Relaxed structures from a DFT study of N on Si's site next to a vacancy of Si in Si (Fd-3m)

They can include metastable forms and reference structures, such as a clean host or a free molecule. Learned potentials proposed many of the starting structures, and made any amorphous part.

A periodic cell (NSi254, net moment 1 μB), relaxed in DD-r2SCAN (8.5% exact exchange):
255
Lattice="-10.8755 10.8755 10.8755 10.8755 -10.8755 10.8755 10.8755 10.8755 -10.8755" pbc="T T T"
Si 9.514 9.524 -9.504
Si 10.87 8.152 -8.15
Si 6.792 9.521 -6.792
Si 12.231 9.513 -6.793
Si 8.149 8.154 -5.437
Si 5.447 10.885 -5.423
Si 14.965 4.097 -4.054
Si 6.785 6.785 -4.087
Si 12.237 6.794 -4.079
Si 9.513 9.519 -4.079
Si 6.815 12.247 -4.054
Si 16.332 2.72 -2.722
Si 8.152 5.434 -2.729
Si 13.602 5.48 -2.682
Si 5.437 8.151 -2.726
Si 10.877 8.159 -2.727
Si 2.725 10.877 -2.716
Si 8.198 10.884 -2.682
Si 5.438 13.614 -2.722
Si 14.96 1.37 -1.358
Si 6.791 4.072 -1.376
Si 12.233 4.085 -1.365
Si 4.075 6.768 -1.391
Si 9.515 6.796 -1.375
Si 1.361 9.513 -1.361
Si 6.803 9.515 -1.365
Si 4.088 12.242 -1.358
Si 4.09 1.372 -1.329
Si 0 0.004 0.012
Si 5.446 -0.002 0.012
Si 16.319 0.006 -0.004
Si 2.717 2.728 0.012
Si 8.154 2.721 -0.011
Si 13.595 2.737 0.004
Si 5.439 5.436 -0.011
Si 10.877 5.453 -0.01
Si 2.723 8.14 -0.018
Si 8.171 8.159 -0.01
Si 0.001 10.871 0.001
Si 5.456 10.876 0.004
Si 2.724 13.601 -0.004
Si 0.005 16.303 0.024
Si 12.229 1.365 1.348
Si 9.519 4.086 1.349
Si 1.356 6.792 1.349
Si 6.804 6.801 1.349
Si 4.083 9.511 1.348
Si 4.09 -1.369 1.37
Si 14.954 -1.356 1.357
Si 1.349 1.372 1.37
Si 6.806 1.361 1.364
Si 17.667 1.374 1.362
Si 4.079 4.087 1.364
Si 14.938 4.113 1.377
Si 12.219 6.831 1.363
Si 9.55 9.501 1.363
Si 1.362 12.236 1.357
Si 6.832 12.219 1.377
Si -1.354 14.947 1.372
Si 4.093 14.949 1.362
Si 1.367 17.671 1.372
Si 16.303 -2.716 2.729
Si 2.715 -0.003 2.721
Si 8.164 -0.002 2.72
Si 13.594 0.006 2.716
Si 19.023 0.012 2.725
Si -0.025 2.743 2.72
Si 5.432 2.714 2.717
Si 10.878 2.727 2.713
Si 16.3 2.742 2.72
Si 2.717 5.445 2.72
Si 8.146 5.427 2.71
Si 13.566 5.488 2.732
Si 10.824 8.106 2.728
Si -0.005 8.153 2.713
Si 5.445 8.159 2.713
Si 8.206 10.848 2.732
Si 2.725 10.875 2.716
Si 0.002 13.584 2.729
Si 5.46 13.582 2.72
Si 2.73 16.305 2.725
Si 6.805 -1.366 4.078
Si 12.232 -1.36 4.073
Si -1.387 1.39 4.084
Si 4.074 1.356 4.078
Si 9.525 1.362 4.075
Si 14.956 1.369 4.083
Si 1.352 4.086 4.078
Si 6.79 4.072 4.075
Si 12.227 4.095 4.08
Si -1.374 6.804 4.078
Si 4.08 6.807 4.075
Si 9.493 6.775 4.095
Si 1.359 9.514 4.073
Si 6.813 9.508 4.08
Si -1.367 12.225 4.078
Si 4.087 12.238 4.083
Si 1.364 14.949 4.083
Si -1.368 17.665 4.082
Si 2.73 -2.732 5.435
Si 8.159 -2.729 5.44
Si 13.587 -2.722 5.438
Si -0.014 0.012 5.435
Si 5.439 -0.005 5.433
Si 10.878 0.001 5.441
Si 2.713 2.721 5.433
Si 8.16 2.718 5.431
Si 13.592 2.732 5.435
Si -2.761 2.766 5.437
Si -0.01 5.441 5.44
Si 5.436 5.442 5.431
Si -2.735 8.163 5.434
Si 2.719 8.16 5.441
Si 13.251 8.437 5.45
Si 11.156 10.533 5.45
Si -0.004 10.869 5.438
Si 5.451 10.874 5.435
Si -2.74 13.582 5.427
Si -0.003 16.306 5.439
Si 10.86 5.434 5.453
Si 8.152 8.141 5.453
Si 2.728 13.604 5.453
Si -4.164 12.219 6.719
Si 6.8 -4.088 6.804
Si 12.229 -4.089 6.796
Si 4.079 -1.362 6.794
Si 9.515 -1.363 6.8
Si 14.953 -1.36 6.795
Si 1.356 1.361 6.794
Si 6.804 1.357 6.784
Si 12.243 1.363 6.796
Si -1.369 4.082 6.804
Si 4.076 4.086 6.784
Si 9.511 4.071 6.805
Si 14.941 4.11 6.79
Si -4.108 6.813 6.79
Si 1.356 6.796 6.8
Si 6.789 6.792 6.805
Si 12.178 6.838 6.808
Si -1.37 9.511 6.796
Si 4.081 9.524 6.796
Si 9.556 9.46 6.808
Si 1.359 12.234 6.795
Si 6.829 12.223 6.79
Si -1.373 14.943 6.788
Si 13.594 -5.488 8.108
Si 5.452 2.734 8.127
Si 13.582 5.468 8.144
Si -5.48 8.174 8.126
Si -2.77 10.876 8.109
Si 8.186 10.864 8.144
Si -5.45 13.583 8.139
Si -0.006 13.595 8.149
Si 8.163 -5.455 8.151
Si 5.433 -2.718 8.164
Si 10.87 -2.725 8.162
Si 2.724 0.006 8.151
Si 8.151 0.002 8.16
Si 0.001 2.715 8.164
Si 10.881 2.718 8.157
Si -2.736 5.444 8.151
Si 2.72 5.433 8.16
Si 8.156 5.438 8.163
Si 10.842 8.124 8.232
Si -0.007 8.151 8.162
Si 5.436 8.163 8.157
Si -8.137 10.895 8.2
Si 2.72 10.882 8.16
Si 6.789 -6.781 9.525
Si 12.234 -6.82 9.497
Si 9.5 -4.081 9.522
Si 1.361 -1.357 9.506
Si 6.781 -1.353 9.523
Si 4.102 1.383 9.478
Si 9.525 1.357 9.511
Si -4.063 4.071 9.525
Si 1.366 4.063 9.523
Si 6.799 4.081 9.511
Si 12.233 4.092 9.511
Si -6.8 6.804 9.513
Si -1.363 6.781 9.522
Si 4.075 6.807 9.511
Si -9.516 9.517 9.532
Si -4.102 9.515 9.497
Si 1.355 9.518 9.514
Si 6.81 9.515 9.511
Si -1.389 12.232 9.484
Si 4.062 -3.998 9.588
Si -1.28 1.343 9.588
Si 9.492 6.774 9.569
Si 8.153 -8.148 10.872
Si 5.421 -5.408 10.887
Si 10.868 -5.446 10.863
Si 8.129 -2.712 10.885
Si 5.426 0.037 10.87
Si -2.69 2.702 10.887
Si 2.756 2.708 10.87
Si 8.176 2.73 10.863
Si -5.43 5.435 10.872
Si 0.007 5.411 10.885
Si 5.448 5.458 10.863
Si -8.153 8.157 10.887
Si -2.728 8.15 10.863
Si 2.714 8.158 10.877
Si 8.146 8.162 10.9
Si -0.017 10.88 10.858
Si 2.706 -2.583 10.98
Si 0.135 -0.012 10.98
Si 9.478 -6.763 12.239
Si 9.508 -1.359 12.235
Si 6.815 1.379 12.207
Si 4.097 4.097 12.207
Si -4.045 6.76 12.239
Si 1.359 6.789 12.235
Si 6.79 6.804 12.248
Si -1.365 9.513 12.224
Si 6.695 -3.988 12.259
Si -1.269 3.976 12.259
Si 3.926 -1.007 12.368
Si 1.711 1.208 12.368
N 3.038 0.319 13.267
Si 8.093 -5.378 13.592
Si 5.288 -2.563 13.61
Si 8.143 0.003 13.587
Si 0.155 2.57 13.61
Si 5.425 2.706 13.555
Si -2.66 5.375 13.591
Si 2.721 5.425 13.587
Si 8.145 5.426 13.595
Si -5.414 8.132 13.596
Si -0.004 8.152 13.589
Si 3.926 1.208 14.605
Si 6.776 4.058 14.944
Si 6.724 -6.721 14.96
Si 3.868 -3.869 14.978
Si 6.778 -1.352 14.954
Si -1.151 1.15 14.978
Si -4.003 4.006 14.96
Si 1.367 4.06 14.954
Si -6.767 6.77 14.959
Si -1.353 6.783 14.953
Si 4.068 6.79 14.953
Si 5.309 -0.006 16.186
Si 2.713 2.59 16.186
Si 5.321 -5.315 16.294
Si -2.597 2.602 16.294
Si -5.391 5.396 16.313
Si 0.005 5.422 16.31
Si 5.424 5.417 16.302
Si 4.001 -1.332 17.641
Si 1.386 1.282 17.641
Si 4.062 3.993 17.595
Si -1.344 4.049 17.665
Si 0.017 2.677 19.001
Si -1.353 1.357 20.389

A periodic cell (NSi254, charge -1), relaxed in DD-r2SCAN (8.5% exact exchange):
255
Lattice="-10.8755 10.8755 10.8755 10.8755 -10.8755 10.8755 10.8755 10.8755 -10.8755" pbc="T T T"
Si 14.948 6.796 -6.792
Si 12.224 9.511 -6.796
Si 9.512 12.224 -6.8
Si 10.873 5.474 -5.398
Si 8.161 8.159 -5.414
Si 13.59 8.159 -5.433
Si 5.456 10.868 -5.418
Si 8.15 13.589 -5.449
Si 5.447 16.299 -5.428
Si 9.501 4.092 -4.077
Si 6.787 6.782 -4.087
Si 14.944 4.116 -4.04
Si 12.226 6.865 -4.015
Si 9.531 9.532 -4.042
Si 6.83 12.232 -4.044
Si 10.87 2.731 -2.718
Si 16.305 2.726 -2.707
Si 8.169 5.47 -2.706
Si 13.593 5.503 -2.661
Si 5.461 8.159 -2.713
Si 5.426 13.589 -2.725
Si 10.917 8.277 -2.608
Si 8.225 10.908 -2.649
Si 4.081 1.363 -1.362
Si 9.517 1.363 -1.358
Si 14.949 1.361 -1.352
Si 6.798 4.092 -1.373
Si 12.229 4.098 -1.353
Si 4.087 6.774 -1.393
Si 4.075 12.224 -1.363
Si 6.764 14.968 -1.374
Si 9.533 6.853 -1.341
Si 6.832 9.532 -1.343
Si 4.069 17.674 -1.348
Si 5.44 0.005 0.003
Si 10.878 -0.004 0.003
Si 2.729 2.729 0
Si 8.156 2.731 -0.005
Si 13.588 2.726 0.002
Si 19.022 2.723 -0.002
Si 5.476 5.474 -0.001
Si 10.88 5.468 0.005
Si 2.724 8.14 -0.022
Si 8.267 8.277 0.042
Si 5.444 10.879 0.003
Si 2.716 13.594 -0.007
Si 5.423 16.317 0.007
Si 2.709 19.038 0.004
Si 4.079 9.511 1.349
Si 9.69 9.747 1.348
Si 4.075 -1.355 1.362
Si 1.357 1.363 1.357
Si 6.805 1.366 1.36
Si 12.24 1.359 1.365
Si 17.667 1.355 1.357
Si 4.103 4.1 1.353
Si 9.522 4.098 1.355
Si 14.945 4.091 1.362
Si 1.363 6.797 1.352
Si 12.237 6.835 1.363
Si 6.86 6.865 1.351
Si 1.356 12.238 1.358
Si 6.803 12.241 1.363
Si 4.072 14.949 1.366
Si 1.351 17.672 1.364
Si 5.434 -2.719 2.721
Si 2.716 0.005 2.722
Si 8.162 -0.003 2.718
Si 13.601 -0.01 2.726
Si 19.02 -0.014 2.719
Si -0.008 2.719 2.717
Si 5.461 2.741 2.719
Si 10.877 2.726 2.714
Si 16.304 2.719 2.713
Si 2.723 5.437 2.714
Si 8.213 5.503 2.718
Si 13.596 5.463 2.721
Si 0.004 8.163 2.71
Si 5.441 8.159 2.715
Si 11.007 8.319 2.699
Si -2.723 10.875 2.725
Si 2.721 10.88 2.717
Si 8.16 10.878 2.733
Si -0.001 13.604 2.73
Si 5.437 13.594 2.726
Si 2.713 16.313 2.724
Si -0.023 19.016 2.725
Si 6.802 -1.365 4.079
Si 12.232 -1.376 4.084
Si 17.665 -1.382 4.083
Si 4.091 1.369 4.075
Si 9.523 1.361 4.075
Si 14.964 1.354 4.089
Si 1.365 4.073 4.073
Si 6.835 4.116 4.07
Si 12.236 4.091 4.071
Si 17.669 4.071 4.072
Si -1.349 6.798 4.07
Si 4.082 6.796 4.074
Si 9.604 6.903 4.054
Si -4.049 9.497 4.105
Si 1.361 9.521 4.076
Si 6.794 9.519 4.073
Si -1.363 12.238 4.082
Si 4.074 12.244 4.092
Si 1.353 14.975 4.104
Si 6.796 14.953 4.09
Si -1.394 17.65 4.088
Si 5.434 -5.433 5.45
Si 13.595 -2.757 5.422
Si 8.159 -2.732 5.443
Si 0.002 0.003 5.445
Si 5.443 -0.001 5.437
Si 10.863 -0.01 5.447
Si 2.725 2.718 5.438
Si 8.168 2.726 5.431
Si 13.587 2.719 5.43
Si 0.006 5.442 5.424
Si 5.449 5.443 5.435
Si 10.884 5.468 5.423
Si 2.72 8.157 5.435
Si 8.177 8.174 5.425
Si 0.002 10.88 5.441
Si 5.436 10.874 5.444
Si -2.74 13.595 5.43
Si -2.694 8.145 5.452
Si 2.718 13.617 5.462
Si 8.151 13.588 5.452
Si 12.224 -4.143 6.744
Si 9.591 9.535 6.72
Si 6.787 -4.069 6.815
Si 4.072 -1.357 6.795
Si 9.491 -1.365 6.82
Si 14.958 -1.382 6.791
Si 1.362 1.365 6.804
Si 6.805 1.362 6.791
Si 12.232 1.355 6.793
Si -1.375 4.092 6.765
Si 4.089 4.078 6.797
Si 9.522 4.096 6.784
Si 14.946 4.071 6.795
Si -4.074 6.795 6.802
Si 1.363 6.793 6.794
Si 6.814 6.806 6.788
Si 12.243 6.82 6.783
Si -6.771 9.497 6.828
Si -1.347 9.515 6.808
Si 4.078 9.51 6.803
Si -4.089 12.229 6.788
Si 1.359 12.241 6.806
Si 6.79 12.238 6.806
Si 13.602 -5.489 8.103
Si 10.875 -2.755 8.127
Si 13.594 -0.014 8.146
Si 10.873 2.723 8.147
Si -0.017 2.758 8.118
Si 13.594 5.449 8.148
Si 10.878 8.168 8.144
Si 8.196 10.872 8.117
Si -5.446 13.595 8.136
Si 8.155 -5.436 8.156
Si 5.424 -2.702 8.178
Si 2.732 0.003 8.161
Si 8.116 -0.003 8.197
Si 5.451 2.712 8.152
Si -2.723 5.435 8.153
Si 2.718 5.429 8.155
Si 8.155 5.439 8.156
Si -5.424 8.145 8.183
Si 0.006 8.148 8.164
Si 5.442 8.144 8.16
Si -8.152 10.875 8.154
Si -2.721 10.874 8.155
Si 2.717 10.873 8.163
Si 9.513 -9.513 9.512
Si 6.783 -6.78 9.523
Si 12.238 -6.798 9.508
Si 9.505 -4.073 9.516
Si 12.231 -1.381 9.495
Si 4.071 1.377 9.506
Si 9.511 1.362 9.514
Si 1.358 4.051 9.498
Si 6.793 4.073 9.513
Si 12.231 4.084 9.51
Si -1.357 6.784 9.519
Si 4.08 6.771 9.521
Si 9.515 6.802 9.506
Si -4.068 9.515 9.53
Si 1.365 9.506 9.525
Si 6.819 9.51 9.492
Si 4.053 -3.973 9.605
Si 6.719 -1.34 9.592
Si -1.282 1.445 9.595
Si 1.347 -1.129 9.691
Si 2.465 2.446 10.818
Si 5.422 -5.408 10.885
Si 10.873 -5.435 10.87
Si 8.143 -2.707 10.879
Si 10.876 -0.005 10.863
Si 8.152 2.716 10.877
Si -2.758 2.758 10.859
Si 5.354 5.33 10.889
Si -0.011 5.403 10.865
Si 10.869 5.44 10.874
Si -2.713 8.148 10.882
Si 2.718 8.133 10.881
Si 8.126 8.121 10.876
Si 5.446 10.865 10.864
Si 10.863 10.871 10.877
Si 2.698 -2.557 11.008
Si 5.32 0.021 10.989
Si 0.298 0.59 11.174
Si 9.509 -6.792 12.232
Si 6.782 -4.055 12.244
Si 9.514 -1.353 12.233
Si 6.79 1.354 12.233
Si 3.906 3.88 12.163
Si -1.378 4.051 12.235
Si 9.507 4.077 12.239
Si 6.743 6.732 12.225
Si -4.082 6.793 12.24
Si 1.35 6.759 12.227
Si -1.352 9.506 12.241
Si 4.083 9.5 12.233
Si 9.494 9.495 12.232
Si 3.934 -1.198 12.578
Si -0.058 2.446 13.341
Si 8.147 -5.427 13.595
Si 5.433 -2.696 13.629
Si 5.295 2.572 13.565
Si 2.678 5.334 13.554
Si -2.722 5.429 13.594
Si 8.102 5.387 13.603
Si 0.005 8.133 13.595
Si 5.421 8.119 13.596
N 3.043 -0.319 13.92
Si 1.701 -1.198 14.81
Si 3.936 1.006 14.812
Si 1.287 3.88 14.783
Si -1.371 1.377 14.947
Si 6.7 3.988 14.926
Si 4.043 6.729 14.92
Si 4.099 -4.086 14.976
Si -1.356 6.771 14.956
Si 0.112 0.021 16.196
Si 2.689 2.572 16.171
Si 0.013 5.33 16.23
Si 2.753 -2.696 16.31
Si 5.436 -0.036 16.312
Si 5.42 5.405 16.296
Si 4.05 3.988 17.576
Si 1.356 1.354 17.666
Si -1.363 4.073 17.67
Si 0.001 2.716 19.029
Si 1.356 -1.353 20.39

A periodic cell (NSi254, charge +1), relaxed in r2SCAN:
255
Lattice="-10.8885 10.8885 10.8885 10.8885 -10.8885 10.8885 10.8885 10.8885 -10.8885" pbc="T T T"
Si 9.529 9.533 -9.523
Si 10.887 8.165 -8.163
Si 8.165 10.894 -8.163
Si 9.523 6.802 -6.802
Si 6.807 9.529 -6.8
Si 10.885 5.442 -5.44
Si 8.164 8.164 -5.44
Si 5.462 10.891 -5.426
Si 14.973 4.111 -4.055
Si 6.802 6.795 -4.083
Si 12.249 6.807 -4.078
Si 4.096 9.526 -4.073
Si 9.528 9.528 -4.078
Si 6.832 12.251 -4.055
Si 10.882 2.741 -2.71
Si 16.337 2.731 -2.72
Si 8.168 5.446 -2.717
Si 13.615 5.495 -2.675
Si 5.463 8.161 -2.709
Si 10.893 8.172 -2.719
Si 2.727 10.885 -2.721
Si 8.217 10.894 -2.674
Si 5.452 13.616 -2.72
Si 2.725 16.332 -2.721
Si 14.973 1.365 -1.364
Si 6.799 4.078 -1.376
Si 4.084 6.778 -1.388
Si 9.536 6.815 -1.351
Si 1.362 9.523 -1.363
Si 4.087 12.252 -1.364
Si 1.359 20.414 -1.358
Si 12.252 4.113 -1.336
Si 6.836 9.53 -1.335
Si 0.002 0.004 0.003
Si 16.332 0.005 0
Si 2.721 2.721 -0.006
Si 8.164 2.728 -0.008
Si 13.61 2.728 0.001
Si 5.449 5.442 -0.008
Si 10.893 5.489 0.04
Si 2.724 8.149 -0.018
Si 8.212 8.172 0.041
Si 0.003 10.882 0.003
Si 5.45 10.888 0.001
Si 2.727 13.611 0
Si 0.005 16.33 0.013
Si 1.359 6.796 1.348
Si 14.971 -1.361 1.361
Si 1.355 1.372 1.363
Si 6.807 1.363 1.357
Si 12.244 1.359 1.351
Si 17.696 1.365 1.359
Si 4.085 4.086 1.357
Si 9.534 4.092 1.364
Si 14.971 4.09 1.362
Si 6.814 6.813 1.364
Si 12.265 6.881 1.435
Si -1.364 9.527 1.363
Si 4.081 9.522 1.351
Si 9.605 9.543 1.437
Si 1.361 12.25 1.361
Si 6.812 12.249 1.362
Si -1.353 14.973 1.368
Si 4.087 14.974 1.359
Si 1.366 17.696 1.366
Si 16.33 -2.719 2.729
Si 2.722 0 2.72
Si 8.165 -0.003 2.717
Si 13.61 0.002 2.722
Si -0.018 2.74 2.72
Si 5.444 2.722 2.717
Si 10.89 2.719 2.719
Si 16.331 2.728 2.723
Si 2.718 5.443 2.717
Si 8.164 5.443 2.719
Si 13.606 5.448 2.726
Si -0.002 8.162 2.718
Si 5.441 8.168 2.719
Si 2.724 10.889 2.722
Si 8.17 10.884 2.727
Si 0.003 13.608 2.729
Si 5.45 13.61 2.723
Si 2.727 16.332 2.726
Si 10.896 8.171 2.871
Si 14.969 -4.086 4.084
Si 1.361 -1.361 4.085
Si 6.807 -1.366 4.082
Si 12.249 -1.363 4.083
Si -1.371 1.375 4.085
Si 4.083 1.361 4.083
Si 9.529 1.356 4.078
Si 14.982 1.359 4.089
Si 1.356 4.085 4.082
Si 6.804 4.083 4.088
Si 12.247 4.08 4.085
Si -1.367 6.807 4.083
Si 4.078 6.808 4.078
Si 9.512 6.79 4.14
Si 1.359 9.528 4.083
Si 6.802 9.526 4.085
Si -1.364 12.248 4.084
Si 4.081 12.26 4.089
Si 1.362 14.974 4.088
Si 2.726 -2.727 5.446
Si 8.163 -2.726 5.447
Si 13.615 -2.724 5.449
Si -0.005 0.005 5.446
Si 5.441 -0.006 5.441
Si 10.887 -0.003 5.446
Si -2.735 2.742 5.45
Si 2.715 2.72 5.441
Si 8.163 2.709 5.439
Si 13.614 2.719 5.442
Si -0.005 5.442 5.447
Si 5.431 5.442 5.438
Si -2.726 8.172 5.439
Si 2.718 8.165 5.446
Si 13.458 8.174 5.434
Si 10.891 10.745 5.443
Si -0.002 10.893 5.449
Si 5.441 10.892 5.442
Si -2.739 13.604 5.436
Si 10.867 5.402 5.466
Si 8.124 8.145 5.465
Si 2.724 13.629 5.462
Si -4.165 12.235 6.724
Si 6.801 -4.083 6.815
Si 12.249 -4.088 6.804
Si 4.081 -1.361 6.808
Si 9.523 -1.364 6.809
Si 1.36 1.359 6.808
Si 6.806 1.354 6.797
Si 12.255 1.356 6.803
Si -1.362 4.08 6.815
Si 4.075 4.084 6.797
Si 9.511 4.055 6.821
Si 14.969 4.092 6.798
Si -4.094 6.815 6.796
Si 1.357 6.802 6.809
Si 6.777 6.79 6.821
Si 12.193 6.791 6.82
Si -1.367 9.528 6.804
Si 4.078 9.533 6.803
Si 9.511 9.471 6.821
Si 6.813 12.247 6.798
Si 1.359 12.263 6.815
Si -1.372 14.968 6.805
Si 13.615 -5.491 8.115
Si 5.457 2.736 8.142
Si -5.486 8.172 8.12
Si -2.77 10.893 8.115
Si -5.456 13.6 8.14
Si 8.168 -5.449 8.164
Si 5.437 -2.714 8.182
Si 10.885 -2.726 8.169
Si 2.73 0.008 8.171
Si 8.16 0.001 8.173
Si 0.008 2.716 8.183
Si 10.894 2.709 8.169
Si -2.728 5.447 8.164
Si 2.723 5.438 8.172
Si 8.163 5.441 8.169
Si 10.867 8.145 8.209
Si -0.005 8.164 8.169
Si 5.431 8.172 8.169
Si 2.718 10.894 8.167
Si 8.164 10.892 8.169
Si 6.799 -6.79 9.533
Si 12.252 -6.83 9.498
Si 9.517 -4.083 9.531
Si 1.365 -1.356 9.53
Si 6.791 -1.353 9.541
Si 4.107 1.386 9.502
Si 9.535 1.354 9.527
Si -4.069 4.078 9.533
Si 1.369 4.07 9.541
Si 6.808 4.086 9.525
Si 12.244 4.083 9.528
Si -6.808 6.813 9.518
Si -1.362 6.795 9.531
Si 4.075 6.814 9.527
Si -4.11 9.53 9.497
Si 1.356 9.529 9.525
Si 6.804 9.523 9.528
Si -6.806 12.249 9.521
Si -1.389 12.251 9.5
Si 4.068 -4.002 9.608
Si -1.28 1.347 9.608
Si 9.511 6.789 9.556
Si 8.164 -8.158 10.883
Si 10.882 -5.456 10.87
Si 5.433 -5.418 10.9
Si 8.15 -2.714 10.895
Si 5.44 0.04 10.892
Si -2.696 2.711 10.9
Si 2.762 2.719 10.892
Si 8.19 2.736 10.875
Si -5.436 5.442 10.883
Si 0.008 5.428 10.895
Si 5.457 5.469 10.875
Si -8.163 8.168 10.892
Si -2.736 8.161 10.869
Si 2.715 8.17 10.891
Si 8.163 8.172 10.901
Si -5.446 10.888 10.882
Si -0.019 10.891 10.87
Si 2.719 -2.576 11.006
Si 0.146 -0.002 11.006
Si 9.499 -6.777 12.248
Si 6.831 1.386 12.225
Si 4.107 4.109 12.225
Si -4.056 6.778 12.248
Si -1.371 9.526 12.236
Si 6.724 -4.001 12.264
Si -1.28 4.003 12.264
Si 1.36 6.803 12.251
Si 6.806 6.814 12.257
Si -6.795 9.522 12.252
Si 3.941 -1.007 12.392
Si 1.715 1.219 12.391
N 3.044 0.323 13.288
Si 8.118 -5.393 13.606
Si 5.326 -2.576 13.613
Si 8.162 0.008 13.603
Si 0.146 2.605 13.613
Si 5.44 2.719 13.571
Si -2.672 5.397 13.606
Si 2.73 5.44 13.603
Si 8.16 5.438 13.61
Si -5.427 8.149 13.608
Si -0.005 8.165 13.606
Si 3.941 1.219 14.618
Si 6.779 -6.775 14.969
Si 4.007 -4.006 14.956
Si 6.802 -1.356 14.967
Si -1.285 1.288 14.955
Si -4.054 4.058 14.969
Si 1.365 4.081 14.967
Si 6.792 4.07 14.964
Si -6.792 6.796 14.974
Si -1.36 6.8 14.972
Si 5.326 -0.002 16.187
Si 2.719 2.605 16.187
Si 5.403 -5.398 16.327
Si -2.678 2.683 16.328
Si -5.425 5.432 16.338
Si 0.005 5.441 16.327
Si 5.438 5.429 16.325
Si 4.006 -1.345 17.615
Si 1.377 1.288 17.619
Si 4.069 4.003 17.612
Si -1.352 4.074 17.684
Si 0.005 2.683 19.01
Si 2.718 -0.004 19.051
Si -1.354 1.359 20.407
